Relaxed structures: In0.3125Ga0.6875As0.375P0.625/Ge0.875Sn0.125 on Ge(110)

Each layer is strained to the substrate's lattice, and an alloy is one quasirandom cell.

Bulk In0.3125Ga0.6875As0.375P0.625, strained in its (110) plane (6 As, 11 Ga, 5 In and 10 P atoms), relaxed in r2SCAN+rVV10:
32
Lattice="7.9903 0 0 0 11.3 0 0 0 8.0062" pbc="T T T"
P 5.992 4.145 0.872
P 1.984 9.952 0.878
Ga 4.001 11.242 0.921
Ga 7.986 11.245 0.919
As 1.999 4.078 0.993
In 4.033 5.689 0.955
In 7.954 5.688 0.964
P 6.012 9.891 0.986
As 0.068 1.25 2.993
As 3.927 1.272 3.003
Ga 1.982 2.734 3.026
In 6.006 2.804 2.979
P 4.106 7.181 2.983
In 1.977 8.532 2.968
Ga 6.012 8.565 3.018
P 7.882 7.088 3.086
As 1.904 4.175 5.019
In 3.987 5.737 5.04
Ga 7.985 5.741 5.048
P 5.996 9.91 5.021
As 6.081 4.237 5.131
As 1.997 9.973 5.116
Ga 4.052 11.284 5.08
Ga 7.935 11.285 5.083
P 0.003 7.197 6.931
P 4.023 1.378 7.003
P 7.962 1.362 7.015
Ga 1.984 2.68 6.989
Ga 6.006 2.722 7.035
P 3.996 7.286 7.019
Ga 1.983 8.519 7.034
Ga 6.009 8.559 6.993

A superlattice of the two layers (12 As, 22 Ga, 56 Ge, 10 In, 20 P and 8 Sn atoms), relaxed in r2SCAN:
128
Lattice="7.9903 0 0 0 11.3 0 0 0 32.5005" pbc="T T T"
P 5.967 4.036 0.897
In 4.023 5.608 0.943
P 2.015 9.894 0.891
Ga 7.989 11.202 0.939
Ga 4.009 11.227 0.999
As 2.027 3.951 1.141
In 7.959 5.514 1.15
P 5.998 9.912 1.205
In 6.004 2.648 2.994
P 4.105 7.063 3.012
In 1.979 8.419 2.977
As 0.086 1.122 3.067
As 3.915 1.153 3.126
Ga 1.988 2.593 3.149
Ga 6.006 8.443 3.122
P 7.884 6.982 3.205
As 1.901 4.08 5.095
As 6.086 4.116 5.145
In 3.993 5.625 5.084
P 5.996 9.784 5.115
Ga 7.981 5.636 5.155
As 1.997 9.838 5.158
Ga 4.052 11.15 5.177
Ga 7.937 11.157 5.155
Ga 1.984 2.567 7.045
P 7.989 7.077 7.034
P 7.964 1.248 7.078
P 4.021 1.267 7.075
Ga 6.005 2.612 7.069
P 3.998 7.156 7.085
Ga 1.984 8.392 7.087
Ga 6.007 8.434 7.074
P 5.99 4.024 8.928
P 1.986 9.836 8.932
As 1.998 3.96 9.048
In 4.033 5.573 9.045
P 6.007 9.782 9.045
Ga 3.999 11.128 8.992
Ga 7.986 11.127 8.988
In 7.951 5.565 9.065
In 6.002 2.674 11.031
In 1.978 8.428 11.03
As 0.065 1.116 11.075
As 3.921 1.142 11.078
Ga 1.977 2.598 11.055
P 4.107 7.075 11.077
Ga 6.007 8.468 11.065
P 7.876 6.995 11.167
As 1.9 4.074 12.998
In 3.984 5.617 13.133
Ga 7.982 5.613 13.099
P 5.992 9.784 13.069
As 6.079 4.121 13.175
As 1.999 9.83 13.211
Ga 4.043 11.166 13.166
Ga 7.942 11.162 13.183
P 4.001 1.363 15.032
Ga 1.982 2.719 15.038
P 0 7.03 15.015
Ga 6.012 8.417 15.02
P 7.981 1.341 15.073
Ga 6.003 2.694 15.147
P 3.991 7.118 15.173
Ga 1.97 8.394 15.157
Ge 1.996 4.302 16.917
Ge 6.005 9.923 16.932
Ge 4.007 0.027 16.995
Ge 5.99 4.279 17.001
Ge 7.969 5.71 16.974
Ge 1.979 9.936 17.026
Ge 7.971 0.053 17.057
Ge 4.012 5.71 17.058
Ge 4.019 1.536 18.945
Ge 2.008 2.882 18.89
Ge 7.961 1.56 19.01
Ge 7.952 7.175 18.958
Ge 1.998 8.523 19.007
Ge 5.984 8.646 19.004
Ge 5.973 2.991 19.061
Ge 4.027 7.168 19.052
Ge 7.916 5.733 20.928
Ge 4.047 0.276 21.038
Ge 5.974 10.131 20.97
Ge 7.932 0.243 21.081
Sn 2.018 4.26 21.067
Ge 5.962 4.328 21.125
Ge 4.053 5.832 21.113
Sn 2.013 10.007 21.125
Sn 0.054 7.079 23.129
Ge 4.026 1.522 23.182
Ge 7.957 1.517 23.197
Ge 5.994 2.975 23.204
Ge 3.965 7.115 23.197
Sn 5.929 8.744 23.157
Ge 1.994 2.879 23.273
Ge 2.088 8.605 23.286
Ge 0 0.136 25.247
Ge 4.005 0.148 25.249
Ge 5.978 4.325 25.249
Ge 4.005 5.74 25.22
Ge 2.013 4.312 25.27
Ge 7.983 5.67 25.287
Ge 2.014 10.014 25.265
Ge 5.99 10.08 25.352
Ge 4.011 1.558 27.237
Ge 7.977 1.573 27.24
Ge 2.016 2.894 27.234
Ge 4.022 7.16 27.227
Ge 7.964 7.155 27.225
Ge 1.999 8.518 27.204
Ge 5.974 2.976 27.277
Ge 5.992 8.617 27.299
Ge 7.915 5.768 29.227
Ge 7.923 0.247 29.291
Ge 4.063 0.262 29.289
Ge 5.969 4.34 29.343
Ge 4.059 5.853 29.304
Sn 2.008 10.034 29.308
Ge 5.983 10.12 29.263
Sn 2.014 4.285 29.412
Ge 5.996 2.874 31.376
Sn 0.062 7.066 31.44
Ge 3.964 7.13 31.372
Ge 2.082 8.603 31.448
Ge 4.055 1.386 31.479
Ge 7.939 1.392 31.461
Ge 2.001 2.719 31.527
Sn 5.943 8.736 31.47
